Relaxed surfaces of HfAs2 (Pnma)

Miller indices refer to the conventional cell with roughly a = 6.8 Å, b = 3.7 Å, c = 9.0 Å. A slab's termination, or an adsorbate's site, needn't be the most stable one. Unless it was free, the lattice is the bulk crystal's, which may come from another functional.

A (210) slab with H added as an adsorbate (24 As, 1 H and 12 Hf atoms), relaxed in RPBE with the first 20 atoms held:
37
Lattice="9.09 0 0 0 10.1601 0 0 0 21.103" pbc="T T F"
As 0.347 2.445 6.46
As 4.198 7.525 6.46
As 8.677 4.809 6.622
As 4.958 9.889 6.622
Hf 7.7 0.33 6.752
As 5.965 2.567 6.782
Hf 5.935 5.41 6.752
As 7.67 7.647 6.782
As 3.202 4.712 6.887
As 1.343 9.792 6.887
Hf 3.064 1.859 7.295
Hf 1.481 6.939 7.295
Hf 7.739 3.171 8.912
Hf 5.896 8.251 8.912
As 4.102 0.15 9.332
As 7.674 0.318 9.321
As 4.988 2.601 9.271
As 0.443 5.23 9.332
As 5.961 5.398 9.321
As 8.647 7.681 9.271
As 1.408 2.428 9.287
As 3.137 7.505 9.289
Hf 3.182 4.656 9.689
Hf 1.361 9.739 9.689
Hf 6.071 0.983 11.311
Hf 7.632 5.893 11.308
As 7.805 3.145 11.749
As 3.162 0.15 11.819
As 1.379 5.213 11.843
Hf 1.423 2.386 11.859
Hf 3.085 7.432 11.855
As 5.63 8.455 11.872
As 4.148 3.027 12.009
As 0.399 8.08 11.982
As 4.879 5.357 12.123
As 8.758 0.287 12.157
H 6.868 7.577 12.435

A (210) slab with H added as an adsorbate (24 As, 1 H and 12 Hf atoms), relaxed in RPBE with the first 20 atoms held:
37
Lattice="9.09 0 0 0 10.1601 0 0 0 21.103" pbc="T T F"
As 0.347 2.445 6.46
As 4.198 7.525 6.46
As 8.677 4.809 6.622
As 4.958 9.889 6.622
Hf 7.7 0.33 6.752
As 5.965 2.567 6.782
Hf 5.935 5.41 6.752
As 7.67 7.647 6.782
As 3.202 4.712 6.887
As 1.343 9.792 6.887
Hf 3.064 1.859 7.295
Hf 1.481 6.939 7.295
Hf 7.739 3.171 8.912
Hf 5.896 8.251 8.912
As 4.102 0.15 9.332
As 7.674 0.318 9.321
As 4.988 2.601 9.271
As 0.443 5.23 9.332
As 5.961 5.398 9.321
As 8.647 7.681 9.271
As 1.407 2.436 9.28
As 3.131 7.505 9.275
Hf 3.174 4.637 9.686
Hf 1.364 9.748 9.675
Hf 6.005 0.899 11.299
Hf 7.599 5.968 11.312
As 7.704 3.13 11.694
As 5.883 8.194 11.712
As 3.134 0.194 11.8
As 1.399 5.286 11.8
Hf 3.164 7.509 11.839
As 4.124 3.022 11.932
As 8.708 0.266 12.049
Hf 1.356 2.439 12
As 0.408 8.088 11.985
As 4.888 5.371 12.133
H 1.841 2.58 13.812

A (210) slab with H added as an adsorbate (24 As, 1 H and 12 Hf atoms), relaxed in RPBE with the first 20 atoms held:
37
Lattice="9.09 0 0 0 10.1601 0 0 0 21.103" pbc="T T F"
As 0.347 2.445 6.46
As 4.198 7.525 6.46
As 8.677 4.809 6.622
As 4.958 9.889 6.622
Hf 7.7 0.33 6.752
As 5.965 2.567 6.782
Hf 5.935 5.41 6.752
As 7.67 7.647 6.782
As 3.202 4.712 6.887
As 1.343 9.792 6.887
Hf 3.064 1.859 7.295
Hf 1.481 6.939 7.295
Hf 7.739 3.171 8.912
Hf 5.896 8.251 8.912
As 4.102 0.15 9.332
As 7.674 0.318 9.321
As 4.988 2.601 9.271
As 0.443 5.23 9.332
As 5.961 5.398 9.321
As 8.647 7.681 9.271
As 1.407 2.424 9.295
As 3.137 7.508 9.279
Hf 3.192 4.664 9.68
Hf 1.358 9.757 9.729
Hf 6.008 0.919 11.313
Hf 7.616 5.985 11.309
As 7.769 3.131 11.723
As 5.889 8.229 11.73
As 3.173 0.185 11.825
As 1.419 5.274 11.816
Hf 3.183 7.5 11.846
Hf 1.409 2.435 11.885
As 8.757 0.274 12.009
As 4.145 3.039 11.986
As 0.463 8.033 12.046
As 4.909 5.387 12.138
H 0.621 0.99 13.235

A (210) slab (24 As and 12 Hf atoms), relaxed in RPBE with the first 20 atoms held:
36
Lattice="9.09 0 0 0 10.1601 0 0 0 21.103" pbc="T T F"
As 0.347 2.445 6.46
As 4.198 7.525 6.46
As 8.677 4.809 6.622
As 4.958 9.889 6.622
Hf 7.7 0.33 6.752
As 5.965 2.567 6.782
Hf 5.935 5.41 6.752
As 7.67 7.647 6.782
As 3.202 4.712 6.887
As 1.343 9.792 6.887
Hf 3.064 1.859 7.295
Hf 1.481 6.939 7.295
Hf 7.739 3.171 8.912
Hf 5.896 8.251 8.912
As 4.102 0.15 9.332
As 7.674 0.318 9.321
As 4.988 2.601 9.271
As 0.443 5.23 9.332
As 5.961 5.398 9.321
As 8.647 7.681 9.271
As 1.416 2.437 9.272
As 3.131 7.517 9.275
Hf 3.191 4.663 9.689
Hf 1.356 9.74 9.685
Hf 6.024 0.899 11.305
Hf 7.605 5.98 11.307
As 7.751 3.128 11.718
As 5.877 8.206 11.718
As 3.135 0.191 11.811
Hf 1.386 2.424 11.84
As 1.408 5.268 11.814
Hf 3.153 7.503 11.844
As 4.129 3.024 11.983
As 0.41 8.103 11.987
As 8.741 0.302 12.119
As 4.888 5.385 12.13

A (210) slab with OH added as an adsorbate (24 As, 1 H, 12 Hf and 1 O atoms), relaxed in RPBE with the first 20 atoms held:
38
Lattice="9.09 0 0 0 10.1601 0 0 0 21.103" pbc="T T F"
As 0.347 2.445 6.46
As 4.198 7.525 6.46
As 8.677 4.809 6.622
As 4.958 9.889 6.622
Hf 7.7 0.33 6.752
As 5.965 2.567 6.782
Hf 5.935 5.41 6.752
As 7.67 7.647 6.782
As 3.202 4.712 6.887
As 1.343 9.792 6.887
Hf 3.064 1.859 7.295
Hf 1.481 6.939 7.295
Hf 7.739 3.171 8.912
Hf 5.896 8.251 8.912
As 4.102 0.15 9.332
As 7.674 0.318 9.321
As 4.988 2.601 9.271
As 0.443 5.23 9.332
As 5.961 5.398 9.321
As 8.647 7.681 9.271
As 1.419 2.443 9.305
As 3.138 7.499 9.281
Hf 3.179 4.64 9.689
Hf 1.381 9.752 9.669
Hf 5.994 0.912 11.294
Hf 7.588 5.972 11.314
As 7.702 3.143 11.684
As 5.865 8.205 11.718
As 3.162 0.177 11.8
As 1.377 5.291 11.791
Hf 3.15 7.505 11.845
As 8.694 0.251 11.927
As 4.159 3.038 11.932
As 0.396 8.083 11.998
Hf 1.377 2.446 12.142
As 4.89 5.391 12.167
O 1.423 2.483 14.072
H 1.841 2.583 14.933

A (210) slab with H added as an adsorbate (24 As, 1 H and 12 Hf atoms), relaxed in r2SCAN with the first 20 atoms held:
37
Lattice="8.9745 0 0 0 10.0459 0 0 0 21.0171" pbc="T T F"
As 0.334 2.431 6.464
As 4.153 7.454 6.464
As 8.569 4.744 6.599
As 4.893 9.767 6.599
Hf 7.597 0.33 6.738
Hf 5.865 5.353 6.738
As 5.881 2.538 6.803
As 7.581 7.561 6.803
As 3.175 4.643 6.867
As 1.313 9.666 6.867
Hf 3.016 1.827 7.265
Hf 1.471 6.85 7.265
Hf 7.641 3.139 8.891
Hf 5.821 8.162 8.891
As 4.92 2.561 9.229
As 8.542 7.584 9.229
As 4.055 0.159 9.288
As 7.576 0.316 9.279
As 0.432 5.182 9.288
As 5.886 5.339 9.279
As 1.394 2.4 9.248
As 3.094 7.418 9.255
Hf 3.145 4.599 9.628
Hf 1.34 9.625 9.626
Hf 7.532 5.829 11.249
Hf 5.994 0.973 11.254
As 3.119 0.15 11.718
As 7.709 3.114 11.681
As 1.366 5.155 11.744
Hf 1.405 2.357 11.792
Hf 3.046 7.352 11.792
As 5.573 8.35 11.788
As 4.095 3.002 11.948
As 0.395 7.999 11.923
As 4.817 5.289 12.044
As 8.65 0.269 12.074
H 6.793 7.51 12.361

A (210) slab with H added as an adsorbate (24 As, 1 H and 12 Hf atoms), relaxed in r2SCAN with the first 20 atoms held:
37
Lattice="8.9745 0 0 0 10.0459 0 0 0 21.0171" pbc="T T F"
As 0.334 2.431 6.464
As 4.153 7.454 6.464
As 8.569 4.744 6.599
As 4.893 9.767 6.599
Hf 7.597 0.33 6.738
Hf 5.865 5.353 6.738
As 5.881 2.538 6.803
As 7.581 7.561 6.803
As 3.175 4.643 6.867
As 1.313 9.666 6.867
Hf 3.016 1.827 7.265
Hf 1.471 6.85 7.265
Hf 7.641 3.139 8.891
Hf 5.821 8.162 8.891
As 4.92 2.561 9.229
As 8.542 7.584 9.229
As 4.055 0.159 9.288
As 7.576 0.316 9.279
As 0.432 5.182 9.288
As 5.886 5.339 9.279
As 3.093 7.422 9.242
As 1.391 2.397 9.252
Hf 3.154 4.609 9.617
Hf 1.333 9.644 9.67
Hf 5.944 0.916 11.257
Hf 7.516 5.926 11.253
As 3.136 0.179 11.724
As 7.681 3.102 11.659
As 1.396 5.214 11.712
As 5.809 8.141 11.66
Hf 1.399 2.407 11.811
Hf 3.135 7.413 11.781
As 4.096 3.013 11.924
As 8.65 0.265 11.951
As 0.456 7.959 11.994
As 4.84 5.314 12.052
H 0.585 0.947 13.161

A (210) slab with H added as an adsorbate (24 As, 1 H and 12 Hf atoms), relaxed in r2SCAN with the first 20 atoms held:
37
Lattice="8.9745 0 0 0 10.0459 0 0 0 21.0171" pbc="T T F"
As 0.334 2.431 6.464
As 4.153 7.454 6.464
As 8.569 4.744 6.599
As 4.893 9.767 6.599
Hf 7.597 0.33 6.738
Hf 5.865 5.353 6.738
As 5.881 2.538 6.803
As 7.581 7.561 6.803
As 3.175 4.643 6.867
As 1.313 9.666 6.867
Hf 3.016 1.827 7.265
Hf 1.471 6.85 7.265
Hf 7.641 3.139 8.891
Hf 5.821 8.162 8.891
As 4.92 2.561 9.229
As 8.542 7.584 9.229
As 4.055 0.159 9.288
As 7.576 0.316 9.279
As 0.432 5.182 9.288
As 5.886 5.339 9.279
As 1.39 2.409 9.232
As 3.09 7.419 9.239
Hf 3.137 4.584 9.623
Hf 1.349 9.633 9.609
Hf 5.932 0.899 11.244
Hf 7.491 5.907 11.258
As 7.62 3.105 11.628
As 5.789 8.111 11.645
As 3.098 0.185 11.699
As 1.373 5.217 11.7
Hf 3.107 7.416 11.778
As 8.603 0.248 11.945
Hf 1.351 2.406 11.925
As 4.078 3.002 11.869
As 0.389 8.007 11.918
As 4.815 5.302 12.055
H 1.765 2.52 13.737

A (210) slab with N added as an adsorbate (24 As, 12 Hf and 1 N atoms), relaxed in r2SCAN with the first 20 atoms held:
37
Lattice="8.9745 0 0 0 10.0459 0 0 0 21.0171" pbc="T T F"
As 0.334 2.431 6.464
As 4.153 7.454 6.464
As 8.569 4.744 6.599
As 4.893 9.767 6.599
Hf 7.597 0.33 6.738
Hf 5.865 5.353 6.738
As 5.881 2.538 6.803
As 7.581 7.561 6.803
As 3.175 4.643 6.867
As 1.313 9.666 6.867
Hf 3.016 1.827 7.265
Hf 1.471 6.85 7.265
Hf 7.641 3.139 8.891
Hf 5.821 8.162 8.891
As 4.92 2.561 9.229
As 8.542 7.584 9.229
As 4.055 0.159 9.288
As 7.576 0.316 9.279
As 0.432 5.182 9.288
As 5.886 5.339 9.279
As 1.387 2.388 9.275
As 3.091 7.408 9.266
Hf 3.154 4.585 9.606
Hf 1.343 9.611 9.618
Hf 5.904 0.824 11.263
Hf 7.563 6.023 11.286
As 3.051 0.113 11.749
As 1.394 5.21 11.748
As 5.815 8.12 11.682
Hf 1.293 2.399 11.802
Hf 3.183 7.382 11.801
As 3.97 2.8 11.941
As 7.446 3.036 11.914
As 8.632 0.278 12.039
As 0.464 8.047 11.971
As 4.707 5.022 12.347
N 6.55 4.716 12.466

A (210) slab with N added as an adsorbate (24 As, 12 Hf and 1 N atoms), relaxed in r2SCAN with the first 20 atoms held:
37
Lattice="8.9745 0 0 0 10.0459 0 0 0 21.0171" pbc="T T F"
As 0.334 2.431 6.464
As 4.153 7.454 6.464
As 8.569 4.744 6.599
As 4.893 9.767 6.599
Hf 7.597 0.33 6.738
Hf 5.865 5.353 6.738
As 5.881 2.538 6.803
As 7.581 7.561 6.803
As 3.175 4.643 6.867
As 1.313 9.666 6.867
Hf 3.016 1.827 7.265
Hf 1.471 6.85 7.265
Hf 7.641 3.139 8.891
Hf 5.821 8.162 8.891
As 4.92 2.561 9.229
As 8.542 7.584 9.229
As 4.055 0.159 9.288
As 7.576 0.316 9.279
As 0.432 5.182 9.288
As 5.886 5.339 9.279
As 1.419 2.441 9.275
As 3.083 7.451 9.324
Hf 3.162 4.651 9.641
Hf 1.329 9.674 9.746
Hf 5.973 0.938 11.214
Hf 7.406 5.957 11.293
N 0.646 0.338 11.684
As 7.61 3.083 11.674
As 5.796 8.249 11.707
Hf 1.447 2.365 11.819
As 4.104 2.974 11.908
As 1.479 5.173 11.944
Hf 3.138 7.35 11.88
As 4.829 5.272 12.17
As 0.486 7.393 12.251
As 2.511 10.02 12.305
As 8.26 0.954 12.889

A (210) slab (24 As and 12 Hf atoms), relaxed in r2SCAN with the first 20 atoms held:
36
Lattice="8.9745 0 0 0 10.0459 0 0 0 21.0171" pbc="T T F"
As 0.334 2.431 6.464
As 4.153 7.454 6.464
As 8.569 4.744 6.599
As 4.893 9.767 6.599
Hf 7.597 0.33 6.738
Hf 5.865 5.353 6.738
As 5.881 2.538 6.803
As 7.581 7.561 6.803
As 3.175 4.643 6.867
As 1.313 9.666 6.867
Hf 3.016 1.827 7.265
Hf 1.471 6.85 7.265
Hf 7.641 3.139 8.891
Hf 5.821 8.162 8.891
As 4.92 2.561 9.229
As 8.542 7.584 9.229
As 4.055 0.159 9.288
As 7.576 0.316 9.279
As 0.432 5.182 9.288
As 5.886 5.339 9.279
As 1.399 2.405 9.234
As 3.089 7.428 9.235
Hf 3.155 4.605 9.622
Hf 1.335 9.625 9.622
Hf 5.958 0.893 11.252
Hf 7.501 5.917 11.252
As 5.8 8.122 11.65
As 3.099 0.182 11.707
As 7.663 3.1 11.651
As 1.388 5.205 11.707
Hf 1.376 2.39 11.773
Hf 3.114 7.412 11.776
As 4.083 2.997 11.917
As 0.406 8.02 11.918
As 8.64 0.285 12.046
As 4.824 5.312 12.058

A (210) slab (24 As and 12 Hf atoms), relaxed in HSE06+D4 with the first 20 atoms held:
36
Lattice="8.9745 0 0 0 10.0459 0 0 0 21.0171" pbc="T T F"
As 0.334 2.431 6.464
As 4.153 7.454 6.464
As 8.569 4.744 6.599
As 4.893 9.767 6.599
Hf 7.597 0.33 6.738
Hf 5.865 5.353 6.738
As 5.881 2.538 6.803
As 7.581 7.561 6.803
As 3.175 4.643 6.867
As 1.313 9.666 6.867
Hf 3.016 1.827 7.265
Hf 1.471 6.85 7.265
Hf 7.641 3.139 8.891
Hf 5.821 8.162 8.891
As 4.92 2.561 9.229
As 8.542 7.584 9.229
As 4.055 0.159 9.288
As 7.576 0.316 9.279
As 0.432 5.182 9.288
As 5.886 5.339 9.279
As 1.388 2.412 9.202
As 3.1 7.435 9.202
Hf 3.137 4.601 9.586
Hf 1.35 9.624 9.586
Hf 5.954 0.905 11.233
Hf 7.508 5.928 11.233
As 7.681 3.115 11.644
As 5.78 8.138 11.644
As 3.108 0.181 11.682
Hf 1.382 2.384 11.738
As 1.38 5.204 11.682
Hf 3.106 7.407 11.738
As 8.642 0.274 11.935
As 4.083 3.005 11.851
As 4.82 5.297 11.935
As 0.405 8.028 11.851

A (210) slab with H added as an adsorbate (24 As, 1 H and 12 Hf atoms), relaxed in HSE06+D4 with the first 20 atoms held:
37
Lattice="8.9745 0 0 0 10.0459 0 0 0 21.0171" pbc="T T F"
As 0.334 2.431 6.464
As 4.153 7.454 6.464
As 8.569 4.744 6.599
As 4.893 9.767 6.599
Hf 7.597 0.33 6.738
Hf 5.865 5.353 6.738
As 5.881 2.538 6.803
As 7.581 7.561 6.803
As 3.175 4.643 6.867
As 1.313 9.666 6.867
Hf 3.016 1.827 7.265
Hf 1.471 6.85 7.265
Hf 7.641 3.139 8.891
Hf 5.821 8.162 8.891
As 4.92 2.561 9.229
As 8.542 7.584 9.229
As 4.055 0.159 9.288
As 7.576 0.316 9.279
As 0.432 5.182 9.288
As 5.886 5.339 9.279
As 1.384 2.405 9.22
As 3.1 7.42 9.228
Hf 3.131 4.595 9.594
Hf 1.355 9.619 9.592
Hf 5.987 0.976 11.235
Hf 7.537 5.836 11.227
As 3.121 0.146 11.698
As 7.716 3.115 11.668
As 1.358 5.152 11.721
Hf 1.405 2.356 11.757
Hf 3.04 7.351 11.757
As 5.562 8.354 11.766
As 4.095 3.006 11.88
As 4.815 5.283 11.942
As 0.39 8 11.853
As 8.651 0.257 11.963
H 6.777 7.505 12.339

A (210) slab with N added as an adsorbate (24 As, 12 Hf and 1 N atoms), relaxed in HSE06+D4 with the first 20 atoms held:
37
Lattice="8.9745 0 0 0 10.0459 0 0 0 21.0171" pbc="T T F"
As 0.334 2.431 6.464
As 4.153 7.454 6.464
As 8.569 4.744 6.599
As 4.893 9.767 6.599
Hf 7.597 0.33 6.738
Hf 5.865 5.353 6.738
As 5.881 2.538 6.803
As 7.581 7.561 6.803
As 3.175 4.643 6.867
As 1.313 9.666 6.867
Hf 3.016 1.827 7.265
Hf 1.471 6.85 7.265
Hf 7.641 3.139 8.891
Hf 5.821 8.162 8.891
As 4.92 2.561 9.229
As 8.542 7.584 9.229
As 4.055 0.159 9.288
As 7.576 0.316 9.279
As 0.432 5.182 9.288
As 5.886 5.339 9.279
As 1.389 2.386 9.241
As 3.111 7.408 9.236
Hf 3.154 4.585 9.584
Hf 1.367 9.598 9.575
Hf 5.879 0.824 11.237
Hf 7.561 6.005 11.27
As 3.053 0.11 11.724
As 1.388 5.202 11.713
As 5.796 8.108 11.663
Hf 1.28 2.398 11.755
Hf 3.178 7.365 11.77
As 8.613 0.25 11.859
As 3.948 2.815 11.87
As 7.42 3.045 11.871
As 0.46 8.041 11.907
As 4.685 5.031 12.246
N 6.512 4.704 12.419

A (210) slab with C added as an adsorbate (24 As, 1 C and 12 Hf atoms), relaxed in RPBE with the first 20 atoms held:
37
Lattice="9.09 0 0 0 10.1601 0 0 0 21.103" pbc="T T F"
As 0.347 2.445 6.46
As 4.198 7.525 6.46
As 8.677 4.809 6.622
As 4.958 9.889 6.622
Hf 7.7 0.33 6.752
As 5.965 2.567 6.782
Hf 5.935 5.41 6.752
As 7.67 7.647 6.782
As 3.202 4.712 6.887
As 1.343 9.792 6.887
Hf 3.064 1.859 7.295
Hf 1.481 6.939 7.295
Hf 7.739 3.171 8.912
Hf 5.896 8.251 8.912
As 4.102 0.15 9.332
As 7.674 0.318 9.321
As 4.988 2.601 9.271
As 0.443 5.23 9.332
As 5.961 5.398 9.321
As 8.647 7.681 9.271
As 1.394 2.451 9.333
As 3.118 7.509 9.299
Hf 1.364 9.758 9.723
Hf 3.173 4.697 9.775
Hf 6.123 0.989 11.341
Hf 7.601 6.007 11.282
As 5.948 8.222 11.713
As 7.77 3.232 11.77
As 3.24 0.192 11.865
Hf 1.429 2.395 11.912
C 4.026 5.195 11.856
Hf 3.148 7.434 11.864
As 4.072 3.131 12.047
As 0.428 8.056 11.961
As 8.787 0.263 12.228
As 1.956 5.086 12.456
As 5.319 6.131 13.079

A (210) slab with C added as an adsorbate (24 As, 1 C and 12 Hf atoms), relaxed in RPBE with the first 20 atoms held:
37
Lattice="9.09 0 0 0 10.1601 0 0 0 21.103" pbc="T T F"
As 0.347 2.445 6.46
As 4.198 7.525 6.46
As 8.677 4.809 6.622
As 4.958 9.889 6.622
Hf 7.7 0.33 6.752
As 5.965 2.567 6.782
Hf 5.935 5.41 6.752
As 7.67 7.647 6.782
As 3.202 4.712 6.887
As 1.343 9.792 6.887
Hf 3.064 1.859 7.295
Hf 1.481 6.939 7.295
Hf 7.739 3.171 8.912
Hf 5.896 8.251 8.912
As 4.102 0.15 9.332
As 7.674 0.318 9.321
As 4.988 2.601 9.271
As 0.443 5.23 9.332
As 5.961 5.398 9.321
As 8.647 7.681 9.271
As 3.149 7.519 9.234
As 1.402 2.439 9.307
Hf 1.357 9.765 9.694
Hf 3.156 4.655 9.88
Hf 6.012 0.834 11.315
Hf 7.692 5.957 11.291
Hf 3.482 7.898 11.743
As 6.131 8.22 11.736
As 7.691 3.144 11.757
Hf 1.278 2.312 11.884
As 0.536 8.069 11.901
As 4.031 2.763 12.023
As 2.885 0.235 12.081
As 8.702 0.178 12.136
C 2.935 5.872 12.102
As 1.248 4.931 12.222
As 4.691 5.112 12.386
